Relaxed structures from a DFT study of interstitial C at the coincidence interface of C54 TiSi2(001) with Si-terminated 3C-SiC(111)

They can include metastable forms and reference structures, such as a clean host or a free molecule. Learned potentials proposed many of the starting structures, and made any amorphous part.

A periodic cell (C29Si70Ti21), relaxed in r2SCAN with the first 23 atoms held:
120
Lattice="7.1153 4.1324 0 -7.1577 4.1324 0 -0.29 -1.2874 25.1803" pbc="T T T"
Si -1.06 2.913 21.237
Si 0.956 5.28 21.221
Si -0.024 -0.039 21.256
Si 2.013 2.316 21.264
Si -4.133 3.515 21.3
Si 4.022 4.667 21.301
Si -2.12 5.855 21.264
C 3.356 1.147 21.791
C 0.277 1.771 21.862
C -2.76 2.281 21.937
C -5.852 2.922 21.937
C 5.426 3.492 21.93
C 2.333 4.121 21.936
C -0.731 4.649 21.858
Ti -1.344 1.059 23.666
Si -1.376 4.418 23.725
Si 1.046 -0.406 23.824
Si 0.933 2.021 23.757
Si 5.71 2.688 23.832
Si -3.173 2.805 23.844
Si 2.775 3.618 23.831
Ti 0.907 5.341 23.764
Ti 3.352 1.139 23.972
Ti 0.08 4.523 0.604
Si -2.302 3.026 0.729
Ti -4.59 4.493 0.727
Ti 4.758 4.537 0.72
Si 2.494 5.991 0.739
Si 0.133 1.784 0.756
Si 0.023 7.26 0.782
Si 2.407 3.098 0.876
Si -2.255 5.946 0.874
Si 0.051 3.146 2.831
Si 0.121 5.903 2.836
Ti 0.115 0.397 2.884
Si -2.224 1.772 2.884
Si 2.503 1.756 2.894
Si -4.705 3.14 2.887
Si 4.833 3.167 2.895
Ti -2.288 4.495 2.879
Ti 2.461 4.554 2.891
Si -1.091 1.089 4.977
Ti -3.449 2.496 5.003
Ti 1.294 2.496 4.982
Si -5.808 3.87 4.987
Si -1.034 3.917 4.986
Si 3.696 3.87 5.004
Si -3.489 5.238 5.01
Si 1.244 5.222 5.004
Ti -1.087 6.611 4.984
Si 1.315 1.071 7.085
Ti -1.095 2.505 7.055
Si -3.423 3.912 7.131
Si 1.331 3.903 7.124
Si 6.1 3.886 7.075
Si 3.646 5.229 7.102
Ti 1.303 6.624 7.116
Ti 3.692 2.502 7.152
Si -1.138 5.253 7.156
Si 0.231 2.039 9.02
Si -2.261 3.154 9.214
Ti 4.886 4.584 9.17
Si 0.001 7.283 9.166
Si 2.516 3.206 9.335
Ti -4.635 4.57 9.313
Ti 0.15 4.636 9.31
Si 2.558 5.954 9.259
Si -2.266 6.058 9.361
Si 0.58 0.774 10.924
Si -2.399 1.743 11.311
Ti -2.188 4.521 11.346
Si 2.878 1.963 11.427
Si 0.079 3.149 11.377
Si -4.37 3.036 11.479
Ti 2.406 4.527 11.548
Si 0.224 5.917 11.539
Ti 5.197 3.319 11.684
C -7.059 3.617 12.067
Si 2.041 2.248 13.704
Si -1.047 2.92 13.694
Si 4.05 4.699 13.722
Si 0.012 -0.125 13.826
Si -4.149 3.453 13.804
Si 0.919 5.275 13.813
Si -2.122 5.748 13.762
C 0.309 1.688 14.309
C 5.375 3.445 14.331
C 2.325 4.067 14.291
C -2.74 2.307 14.386
C -0.734 4.641 14.445
C -3.81 5.221 14.44
C -5.815 2.863 14.496
Si 0.305 1.704 16.235
Si 5.372 3.467 16.241
Si 2.326 4.07 16.232
Si -2.754 2.299 16.266
Si -5.818 2.878 16.328
Si -0.747 4.653 16.299
Si -3.806 5.241 16.295
C 1.657 0.529 16.907
C -1.395 1.107 16.857
C -4.448 1.689 16.892
C 3.682 2.895 16.869
C 0.631 3.474 16.864
C -2.443 4.064 16.907
C -0.419 6.432 16.893
Si 1.665 0.542 18.783
Si -1.397 1.119 18.752
Si -4.444 1.705 18.773
Si 3.689 2.9 18.764
Si 0.626 3.477 18.75
Si -2.446 4.075 18.779
Si -0.419 6.448 18.765
C -0.034 -0.047 19.382
C 1.985 2.327 19.376
C -1.083 2.89 19.361
C -4.138 3.467 19.399
C 4.031 4.659 19.405
C 0.958 5.259 19.365
C -2.1 5.858 19.376

A periodic cell (C29Si70Ti21), relaxed in r2SCAN with the first 23 atoms held:
120
Lattice="7.1153 4.1324 0 -7.1577 4.1324 0 -0.29 -1.2874 25.1803" pbc="T T T"
Si -1.06 2.913 21.237
Si 0.956 5.28 21.221
Si -0.024 -0.039 21.256
Si 2.013 2.316 21.264
Si -4.133 3.515 21.3
Si 4.022 4.667 21.301
Si -2.12 5.855 21.264
C 3.356 1.147 21.791
C 0.277 1.771 21.862
C -2.76 2.281 21.937
C -5.852 2.922 21.937
C 5.426 3.492 21.93
C 2.333 4.121 21.936
C -0.731 4.649 21.858
Ti -1.344 1.059 23.666
Si -1.376 4.418 23.725
Si 1.046 -0.406 23.824
Si 0.933 2.021 23.757
Si 5.71 2.688 23.832
Si -3.173 2.805 23.844
Si 2.775 3.618 23.831
Ti 0.907 5.341 23.764
Ti 3.352 1.139 23.972
Ti 0.056 4.48 0.615
Si -2.328 2.991 0.735
Ti -4.613 4.456 0.735
Ti 4.739 4.499 0.73
Si 0.116 1.743 0.768
Si 2.474 5.954 0.751
Si 0.003 7.22 0.789
Si 2.388 3.057 0.884
Si -2.276 5.906 0.887
Ti 0.086 0.346 2.901
Si -2.247 1.724 2.904
Si 2.475 1.706 2.911
Si -4.734 3.089 2.903
Si 0.027 3.092 2.85
Si 4.806 3.118 2.911
Ti -2.309 4.443 2.9
Ti 2.437 4.504 2.903
Si 0.098 5.852 2.851
Si -1.144 1.002 5.01
Ti -3.496 2.406 5.026
Ti 1.25 2.394 5.012
Si -5.854 3.78 5.013
Si -1.085 3.809 5.027
Si 3.648 3.786 5.03
Si 1.2 5.122 5.014
Si -3.532 5.154 5.029
Ti -1.133 6.522 4.999
Si 1.249 0.955 7.135
Ti -1.123 2.404 7.119
Si 1.295 3.788 7.14
Si 6.062 3.794 7.102
Si 3.594 5.137 7.137
Ti 1.242 6.503 7.128
Ti 3.642 2.41 7.176
Si -3.504 3.823 7.153
Si -1.19 5.154 7.167
Si 0.124 1.71 9.21
Si -2.365 3.124 9.205
Ti 4.873 4.531 9.222
Si -0.01 7.17 9.211
Si 2.365 3.058 9.332
Ti 0.078 4.443 9.289
Si 2.486 5.836 9.282
Ti -4.723 4.462 9.372
Si -2.275 5.998 9.374
C -0.721 1.182 10.933
Si -2.486 1.736 11.314
Si 0.636 -0.002 11.412
Si 2.997 1.982 11.396
Si -0.15 3.058 11.418
Ti -2.273 4.476 11.376
Si 0.103 5.734 11.448
Si -4.436 3.02 11.517
Ti 2.387 4.448 11.557
Ti 5.311 3.318 11.744
Si 2.028 2.308 13.675
Si -1.025 2.987 13.728
Si 4.064 4.749 13.709
Si -2.121 5.781 13.748
Si 0.07 -0.028 13.759
Si -4.118 3.51 13.791
Si 0.919 5.332 13.771
C 0.322 1.758 14.344
C 5.412 3.494 14.262
C 2.336 4.122 14.263
C -2.722 2.351 14.381
C -5.805 2.915 14.447
C -0.72 4.702 14.445
C -3.816 5.279 14.427
Si 0.315 1.742 16.246
Si 5.397 3.505 16.208
Si 2.333 4.107 16.215
Si -2.746 2.331 16.263
Si -5.817 2.917 16.298
Si -0.734 4.694 16.295
Si -3.803 5.281 16.284
C -1.387 1.137 16.849
C 3.698 2.934 16.844
C 1.664 0.559 16.9
C -4.446 1.726 16.872
C 0.642 3.512 16.862
C -2.436 4.1 16.894
C -0.41 6.47 16.88
Si -1.394 1.136 18.748
Si 0.633 3.499 18.748
Si 1.67 0.559 18.778
Si -4.443 1.726 18.762
Si 3.697 2.923 18.752
Si -2.441 4.096 18.772
Si -0.414 6.471 18.758
C -0.03 -0.029 19.379
C 1.992 2.344 19.368
C -1.079 2.907 19.355
C -4.133 3.483 19.393
C 4.033 4.678 19.397
C 0.962 5.278 19.361
C -2.095 5.876 19.369

A periodic cell (C29Si70Ti21), relaxed in r2SCAN with the first 23 atoms held:
120
Lattice="7.1153 4.1324 0 -7.1577 4.1324 0 -0.29 -1.2874 25.1803" pbc="T T T"
Si -1.06 2.913 21.237
Si 0.956 5.28 21.221
Si -0.024 -0.039 21.256
Si 2.013 2.316 21.264
Si -4.133 3.515 21.3
Si 4.022 4.667 21.301
Si -2.12 5.855 21.264
C 3.356 1.147 21.791
C 0.277 1.771 21.862
C -2.76 2.281 21.937
C -5.852 2.922 21.937
C 5.426 3.492 21.93
C 2.333 4.121 21.936
C -0.731 4.649 21.858
Ti -1.344 1.059 23.666
Si -1.376 4.418 23.725
Si 1.046 -0.406 23.824
Si 0.933 2.021 23.757
Si 5.71 2.688 23.832
Si -3.173 2.805 23.844
Si 2.775 3.618 23.831
Ti 0.907 5.341 23.764
Ti 3.352 1.139 23.972
Ti 0.028 4.44 0.607
Si -2.352 2.952 0.721
Ti -4.632 4.419 0.726
Ti 4.717 4.462 0.722
Si 2.448 5.916 0.75
Si 0.095 1.699 0.76
Si -0.018 7.182 0.782
Si 2.367 3.023 0.876
Si -2.295 5.872 0.878
Si 0.004 3.04 2.828
Si 0.063 5.802 2.848
Ti 0.06 0.291 2.896
Si -2.271 1.672 2.889
Si 2.442 1.658 2.895
Si -4.77 3.043 2.891
Si 4.775 3.069 2.897
Ti -2.343 4.392 2.877
Ti 2.405 4.46 2.898
Si -1.197 0.891 4.988
Ti -3.546 2.312 4.999
Ti 1.201 2.312 4.988
Si -5.895 3.683 5.018
Si -1.134 3.705 4.971
Si 3.605 3.704 5.008
Si -3.583 5.058 4.997
Si 1.152 5.064 5.019
Ti -1.187 6.438 4.991
Si 1.199 0.865 7.11
Ti -1.164 2.275 7.059
Ti 3.579 2.314 7.119
Si -3.561 3.709 7.12
Si 1.213 3.705 7.102
Si 6.005 3.698 7.133
Si -1.205 5.007 7.081
Si 3.52 5.043 7.124
Ti 1.155 6.432 7.212
Si 0.119 1.657 9.121
Si -2.43 2.818 9.083
Si -2.312 5.682 9.148
Ti 4.672 4.266 9.239
Si 2.27 2.976 9.268
Ti -0.028 4.284 9.266
Si 2.352 5.664 9.338
Ti -4.706 4.393 9.365
Si -0.202 7.065 9.45
Si 0.576 0.458 11.18
Si 3.478 2.075 11.22
Ti -2.319 4.041 11.176
Si -2.637 1.568 11.291
Si 0.026 2.888 11.43
Si -4.569 2.916 11.513
Si -0.139 5.537 11.454
Ti 2.269 4.307 11.635
Ti 5.546 3.598 11.926
C -1.958 5.757 12.107
Si 2.051 2.387 13.65
Si -0.992 2.989 13.737
Si 4.074 4.803 13.72
Si 0.056 0.026 13.805
Si -4.118 3.539 13.763
Si 0.918 5.383 13.753
Si -2.077 5.849 13.906
C 2.344 4.183 14.268
C 0.362 1.798 14.368
C -2.713 2.402 14.376
C -5.8 2.965 14.437
C 5.415 3.56 14.351
C -3.802 5.322 14.393
C -0.699 4.721 14.475
Si 5.409 3.558 16.249
Si 2.343 4.143 16.218
Si 0.334 1.776 16.26
Si -2.736 2.372 16.262
Si -5.81 2.951 16.298
Si -0.713 4.715 16.317
Si -3.801 5.313 16.275
C 1.677 0.587 16.901
C -1.375 1.184 16.866
C -4.436 1.76 16.869
C 3.702 2.963 16.85
C 0.66 3.541 16.878
C -2.429 4.135 16.894
C -0.396 6.499 16.892
Si 1.678 0.575 18.782
Si -1.388 1.162 18.758
Si -4.436 1.745 18.763
Si 3.699 2.939 18.756
Si 0.642 3.518 18.758
Si -2.437 4.117 18.774
Si -0.405 6.489 18.766
C -0.024 -0.012 19.38
C 1.997 2.357 19.373
C -1.074 2.928 19.359
C -4.128 3.498 19.394
C 4.037 4.694 19.397
C 0.97 5.294 19.365
C -2.09 5.893 19.37

A periodic cell (C28Si70Ti21), relaxed in r2SCAN with the first 23 atoms held:
119
Lattice="7.1153 4.1324 0 -7.1577 4.1324 0 -0.29 -1.2874 25.1803" pbc="T T T"
Si -1.06 2.913 21.237
Si 0.956 5.28 21.221
Si -0.024 -0.039 21.256
Si 2.013 2.316 21.264
Si -4.133 3.515 21.3
Si 4.022 4.667 21.301
Si -2.12 5.855 21.264
C 3.356 1.147 21.791
C 0.277 1.771 21.862
C -2.76 2.281 21.937
C -5.852 2.922 21.937
C 5.426 3.492 21.93
C 2.333 4.121 21.936
C -0.731 4.649 21.858
Ti -1.344 1.059 23.666
Si -1.376 4.418 23.725
Si 1.046 -0.406 23.824
Si 0.933 2.021 23.757
Si 5.71 2.688 23.832
Si -3.173 2.805 23.844
Si 2.775 3.618 23.831
Ti 0.907 5.341 23.764
Ti 3.352 1.139 23.972
Ti 0.061 4.491 0.622
Si -2.325 3.001 0.743
Ti -4.609 4.465 0.744
Ti 4.746 4.509 0.74
Si 0.122 1.752 0.778
Si 2.481 5.962 0.758
Si 0.006 7.231 0.801
Si 2.392 3.07 0.894
Si -2.271 5.918 0.894
Ti 0.094 0.356 2.923
Si -2.239 1.737 2.918
Si 2.482 1.72 2.924
Si -4.732 3.101 2.92
Si 0.032 3.106 2.861
Si 4.813 3.129 2.926
Ti -2.308 4.458 2.912
Ti 2.439 4.52 2.925
Si 0.102 5.867 2.872
Si -1.131 1.018 5.03
Ti -3.483 2.434 5.044
Ti 1.26 2.42 5.026
Si -5.832 3.795 5.05
Si -1.07 3.84 5.029
Si 3.657 3.806 5.047
Ti -1.125 6.545 5.031
Si -3.529 5.166 5.053
Si 1.212 5.166 5.06
Ti -1.116 2.422 7.121
Si 3.607 5.164 7.146
Si 1.26 0.991 7.152
Ti 3.657 2.432 7.2
Si -3.488 3.832 7.194
Si 1.293 3.809 7.15
Si 6.069 3.82 7.153
Si -1.195 5.159 7.181
Ti 1.222 6.549 7.24
Si 0.188 1.849 9.15
Si -2.318 3.037 9.249
Ti 4.822 4.474 9.237
Ti 0.089 4.472 9.291
Si 2.504 5.816 9.322
Si 2.399 3.091 9.358
Ti -4.705 4.483 9.411
Si -2.295 5.925 9.397
Si -0.099 7.181 9.429
Si 0.449 0.559 11.182
Si -2.469 1.628 11.372
Si 3.077 1.987 11.41
Si 0.052 3.086 11.411
Ti -2.253 4.338 11.393
Si -4.446 2.968 11.501
Si 0.092 5.658 11.514
Ti 2.363 4.43 11.624
Ti 5.389 3.296 11.767
Si 0.026 -0.04 13.7
Si 2.044 2.307 13.662
Si -1.039 2.959 13.7
Si 4.077 4.743 13.698
Si -2.112 5.749 13.731
Si -4.128 3.489 13.775
Si 0.921 5.32 13.779
C 5.404 3.471 14.246
C 0.321 1.738 14.302
C 2.344 4.117 14.259
C -2.728 2.34 14.384
C -5.825 2.923 14.411
C -0.714 4.676 14.442
C -3.809 5.261 14.412
Si 0.315 1.729 16.221
Si 5.398 3.492 16.196
Si 2.337 4.1 16.205
Si -2.748 2.325 16.258
Si -5.825 2.919 16.277
Si -0.732 4.68 16.29
Si -3.8 5.271 16.273
C -1.386 1.127 16.835
C 3.699 2.925 16.835
C 0.645 3.499 16.85
C 1.664 0.554 16.886
C -4.453 1.724 16.858
C -2.435 4.092 16.892
C -0.409 6.461 16.871
Si -1.393 1.131 18.74
Si 3.697 2.918 18.746
Si 0.634 3.491 18.741
Si 1.67 0.555 18.77
Si -4.446 1.724 18.754
Si -2.441 4.092 18.769
Si -0.413 6.466 18.752
C -0.029 -0.033 19.374
C 1.993 2.339 19.365
C -1.078 2.901 19.351
C -4.134 3.48 19.39
C 4.032 4.675 19.39
C 0.961 5.273 19.358
C -2.095 5.872 19.367

A slab (C29Si70Ti21, net moment 1 μB), relaxed in r2SCAN with the first 23 atoms held:
120
Lattice="7.1153 4.1324 0 -7.1577 4.1324 0 0 0 36.32" pbc="T T F"
Si 2.013 2.316 14.02
Si -1.06 2.913 13.993
Si 0.956 5.28 13.977
Si -2.12 5.855 14.02
Si -0.066 8.226 14.012
Si -4.133 3.515 14.056
Si 4.022 4.667 14.057
C -3.802 5.279 14.547
C 0.277 1.771 14.618
C -0.731 4.649 14.614
C -2.76 2.281 14.693
C 5.426 3.492 14.686
C 2.333 4.121 14.692
C 1.263 7.054 14.693
Ti -1.344 1.059 16.422
Si 0.933 2.021 16.514
Si -1.376 4.418 16.481
Ti 0.907 5.341 16.52
Si -3.173 2.805 16.6
Si 2.775 3.618 16.587
Si -6.112 3.726 16.58
Si -1.448 6.82 16.588
Ti -3.806 5.271 16.728
Si 2.006 2.319 6.502
Si -1.057 2.916 6.504
Si -4.112 3.499 6.5
Si 4.035 4.677 6.502
Si 0.969 5.273 6.504
Si -2.089 5.854 6.5
Si -0.063 8.226 6.503
C 0.304 1.733 7.103
C -2.753 2.316 7.102
C 5.397 3.494 7.098
C 2.332 4.092 7.1
C -0.728 4.682 7.11
C -3.79 5.272 7.102
C 1.302 7.046 7.101
Si 0.304 1.729 9.001
Si -2.756 2.318 8.999
Si 5.394 3.498 8.995
Si 2.331 4.09 8.998
Si -0.733 4.682 9.002
Si -3.791 5.273 8.999
Si 1.302 7.044 9
C -1.395 1.134 9.616
C 3.695 2.912 9.617
C 0.629 3.503 9.615
C -2.433 4.092 9.619
C -5.487 4.682 9.621
C 2.664 5.857 9.62
C -0.396 6.454 9.614
Si -1.398 1.135 11.506
Si 3.695 2.909 11.511
Si 0.625 3.494 11.5
Si -2.439 4.093 11.512
Si -5.484 4.684 11.516
Si 2.671 5.859 11.511
Si -0.405 6.46 11.501
C 1.986 2.336 12.121
C -1.083 2.905 12.113
C -4.131 3.482 12.143
C 0.964 5.272 12.117
C -2.089 5.87 12.121
C -0.07 8.229 12.126
C 4.029 4.672 12.152
Ti -0.231 3.202 18.558
Si -0.167 0.466 18.719
Si -2.611 1.712 18.68
Ti -4.9 3.178 18.682
Ti 4.453 3.22 18.677
Si 2.185 4.675 18.694
Si -0.29 5.94 18.739
Si 2.099 1.776 18.828
Si -2.561 4.63 18.831
Si -0.265 1.814 20.807
Si -0.193 4.579 20.808
Ti -2.6 3.166 20.851
Ti 2.144 3.232 20.854
Si -4.975 4.565 20.862
Si 4.58 4.581 20.862
Si 2.083 5.947 20.857
Si -2.639 5.972 20.863
Ti -0.248 7.335 20.862
Ti 0.968 1.141 22.973
Si -1.366 2.539 22.993
Si 3.366 2.53 22.972
Si -3.823 3.869 22.979
Si 0.911 3.861 22.986
Si 5.68 3.871 22.984
Ti -1.42 5.253 22.965
Ti 3.33 5.269 22.982
Si 0.983 6.657 22.982
Ti -1.394 1.119 25.121
Si -3.761 2.538 25.12
Si 0.991 2.534 25.125
Si -6.195 3.858 25.111
Si -1.466 3.882 25.141
Si 3.303 3.876 25.084
Ti -3.792 5.271 25.092
Ti 0.93 5.271 25.118
Si -1.377 6.644 25.102
Si -2.603 1.757 27.247
Ti 4.49 3.167 27.175
Si 2.123 4.591 27.229
Si -0.06 0.539 27.252
Si 2.143 1.768 27.254
Ti -4.948 3.213 27.295
Ti -0.24 3.221 27.304
Si -2.62 4.63 27.291
Si -0.262 6.007 27.294
Ti -2.476 3.056 29.349
Ti 2.249 3.171 29.337
Si 4.683 4.506 29.409
Si -4.169 4.934 29.429
Si 2.514 5.614 29.369
Ti -1.761 5.962 29.352
Si 0.364 7.538 29.391
Si -0.117 1.787 29.505
C -4.891 3.244 29.675
Si -0.027 4.159 29.832

A slab (C29Si70Ti21, net moment 1 μB), relaxed in r2SCAN with the first 23 atoms held:
120
Lattice="7.1153 4.1324 0 -7.1577 4.1324 0 0 0 36.32" pbc="T T F"
Si 2.013 2.316 14.02
Si -1.06 2.913 13.993
Si 0.956 5.28 13.977
Si -2.12 5.855 14.02
Si -0.066 8.226 14.012
Si -4.133 3.515 14.056
Si 4.022 4.667 14.057
C -3.802 5.279 14.547
C 0.277 1.771 14.618
C -0.731 4.649 14.614
C -2.76 2.281 14.693
C 5.426 3.492 14.686
C 2.333 4.121 14.692
C 1.263 7.054 14.693
Ti -1.344 1.059 16.422
Si 0.933 2.021 16.514
Si -1.376 4.418 16.481
Ti 0.907 5.341 16.52
Si -3.173 2.805 16.6
Si 2.775 3.618 16.587
Si -6.112 3.726 16.58
Si -1.448 6.82 16.588
Ti -3.806 5.271 16.728
Si 2.006 2.319 6.502
Si -1.057 2.916 6.505
Si -4.112 3.499 6.5
Si 4.035 4.677 6.502
Si 0.969 5.273 6.504
Si -2.089 5.854 6.5
Si -0.063 8.227 6.504
C 0.304 1.733 7.103
C -2.753 2.316 7.102
C 5.397 3.494 7.098
C 2.332 4.092 7.1
C -0.728 4.682 7.11
C -3.79 5.272 7.102
C 1.302 7.046 7.101
Si 0.304 1.729 9.001
Si -2.756 2.318 8.999
Si 5.394 3.498 8.995
Si 2.331 4.09 8.998
Si -0.733 4.682 9.003
Si -3.791 5.273 8.999
Si 1.302 7.044 9
C -1.395 1.134 9.616
C 3.695 2.912 9.617
C 0.629 3.503 9.615
C -2.433 4.092 9.619
C -5.487 4.682 9.622
C 2.664 5.857 9.62
C -0.396 6.454 9.614
Si -1.398 1.135 11.507
Si 3.695 2.909 11.511
Si 0.625 3.494 11.501
Si -2.439 4.093 11.512
Si -5.484 4.684 11.516
Si 2.671 5.859 11.512
Si -0.405 6.46 11.501
C 1.986 2.336 12.121
C -1.083 2.905 12.113
C -4.131 3.482 12.143
C 0.964 5.273 12.117
C -2.089 5.87 12.121
C -0.07 8.229 12.126
C 4.029 4.672 12.152
Ti -0.232 3.198 18.557
Si -0.17 0.46 18.716
Si -2.614 1.708 18.679
Ti -4.902 3.172 18.684
Ti 4.452 3.215 18.677
Si 2.184 4.668 18.694
Si -0.29 5.934 18.736
Si 2.098 1.774 18.829
Si -2.564 4.627 18.831
Si -0.266 1.809 20.801
Ti -2.603 3.161 20.846
Si -0.19 4.575 20.81
Ti 2.145 3.226 20.86
Si -4.973 4.558 20.863
Si 4.579 4.575 20.859
Si 2.083 5.94 20.863
Si -2.639 5.964 20.866
Ti -0.246 7.325 20.856
Ti 0.963 1.129 22.966
Si -1.366 2.535 22.966
Si 3.357 2.513 22.98
Si -3.826 3.853 22.985
Si 0.918 3.864 22.997
Si 5.687 3.852 22.971
Ti -1.421 5.24 22.975
Ti 3.332 5.261 22.985
Si 0.983 6.644 22.988
Ti -1.409 1.126 25.07
Si -3.744 2.519 25.138
Si 0.952 2.518 25.111
Si -6.188 3.866 25.097
Si 3.284 3.862 25.09
Ti -3.775 5.249 25.103
Si -1.391 6.643 25.098
Si -1.443 3.842 25.152
Ti 0.917 5.272 25.158
Si -0.253 0.308 27.12
Si 2.148 1.782 27.165
Ti 4.442 3.121 27.202
Si 2.149 4.605 27.243
Si -2.603 1.698 27.28
Ti -0.212 3.119 27.335
Ti -4.951 3.17 27.301
Si -2.554 4.567 27.3
Si -0.313 6.06 27.361
Si 0.612 1.129 29.163
Ti 2.124 3.166 29.276
Si -4.089 4.864 29.322
Ti -2.203 3.006 29.396
Si 2.425 5.754 29.396
Si 4.525 4.489 29.507
Ti -1.891 6.081 29.482
C -0.082 2.743 29.639
Si 0.461 7.085 29.584
Si -0.008 4.53 29.853

A slab (C28Si70Ti21, net moment 7 μB), relaxed in r2SCAN with the first 23 atoms held:
119
Lattice="7.1153 4.1324 0 -7.1577 4.1324 0 0 0 36.32" pbc="T T F"
Si 2.013 2.316 14.02
Si -1.059 2.913 13.993
Si 0.956 5.28 13.977
Si -2.12 5.855 14.02
Si -0.067 8.226 14.012
Si -4.133 3.515 14.056
Si 4.022 4.667 14.057
C -3.802 5.279 14.547
C 0.277 1.771 14.618
C -0.731 4.649 14.614
C -2.76 2.281 14.693
C 5.426 3.492 14.686
C 2.333 4.121 14.691
C 1.264 7.055 14.693
Ti -1.344 1.059 16.422
Si 0.933 2.021 16.514
Si -1.376 4.418 16.481
Ti 0.907 5.341 16.52
Si -3.173 2.805 16.6
Si 2.775 3.618 16.587
Si -6.111 3.727 16.58
Si -1.448 6.82 16.588
Ti -3.806 5.271 16.729
Si 2.005 2.319 6.498
Si -1.055 2.909 6.5
Si -4.116 3.5 6.498
Si 4.033 4.681 6.498
Si 0.971 5.271 6.499
Si -2.091 5.861 6.495
Si -0.062 8.222 6.5
C 0.308 1.728 7.106
C -2.754 2.319 7.104
C 5.396 3.499 7.101
C 2.334 4.09 7.103
C -0.729 4.681 7.102
C -3.789 5.272 7.103
C 1.302 7.042 7.105
Si 0.305 1.727 9.002
Si -2.756 2.319 9
Si 5.393 3.499 8.997
Si 2.332 4.089 8.999
Si -0.733 4.682 8.998
Si -3.791 5.273 9
Si 1.302 7.042 9.002
C -1.395 1.136 9.617
C 3.696 2.912 9.618
C 0.629 3.503 9.614
C -2.432 4.092 9.618
C -5.486 4.681 9.623
C 2.664 5.856 9.621
C -0.397 6.454 9.614
Si -1.398 1.135 11.507
Si 3.695 2.909 11.511
Si 0.625 3.495 11.5
Si -2.438 4.093 11.511
Si -5.484 4.683 11.517
Si 2.671 5.859 11.512
Si -0.405 6.46 11.5
C 1.986 2.336 12.121
C -1.083 2.905 12.113
C -4.131 3.482 12.143
C 0.964 5.272 12.117
C -2.089 5.87 12.121
C -0.07 8.229 12.125
C 4.029 4.672 12.153
Ti -0.23 3.203 18.558
Si -0.165 0.467 18.717
Si -2.611 1.713 18.68
Ti -4.899 3.179 18.683
Ti 4.455 3.221 18.679
Si 2.185 4.675 18.694
Si -0.289 5.941 18.739
Si 2.1 1.778 18.828
Si -2.561 4.631 18.831
Si -0.264 1.815 20.803
Si -0.193 4.581 20.808
Ti -2.599 3.168 20.85
Ti 2.149 3.232 20.855
Si -4.97 4.566 20.863
Si 4.582 4.584 20.864
Si 2.091 5.944 20.859
Si -2.635 5.971 20.866
Ti -0.245 7.336 20.862
Ti 0.97 1.14 22.969
Si -1.362 2.541 22.978
Si 3.365 2.524 22.976
Si -3.821 3.868 22.986
Si 0.918 3.871 22.978
Si 5.688 3.87 22.979
Ti -1.417 5.256 22.974
Ti 3.335 5.271 22.991
Si 0.989 6.66 22.977
Ti -1.406 1.127 25.1
Si -3.753 2.538 25.137
Si 0.98 2.549 25.099
Si -6.199 3.854 25.096
Si -1.465 3.858 25.127
Si 3.32 3.867 25.093
Ti -3.787 5.274 25.108
Ti 0.94 5.272 25.116
Si -1.382 6.65 25.116
Si -0.077 0.6 27.164
Si 2.105 1.796 27.227
Ti 4.487 3.133 27.21
Si 2.125 4.553 27.215
Si -2.596 1.73 27.266
Ti -4.969 3.206 27.318
Ti -0.24 3.208 27.3
Si -2.605 4.584 27.295
Si -0.327 5.883 27.258
Si 0.171 7.461 29.085
Si -4.214 4.895 29.259
Si 2.446 5.723 29.262
Ti -2.44 3.018 29.394
Ti 2.24 3.196 29.379
Ti -1.843 5.94 29.423
Si -0.095 1.803 29.498
Si 4.681 4.486 29.457
Si -0.055 4.172 29.826
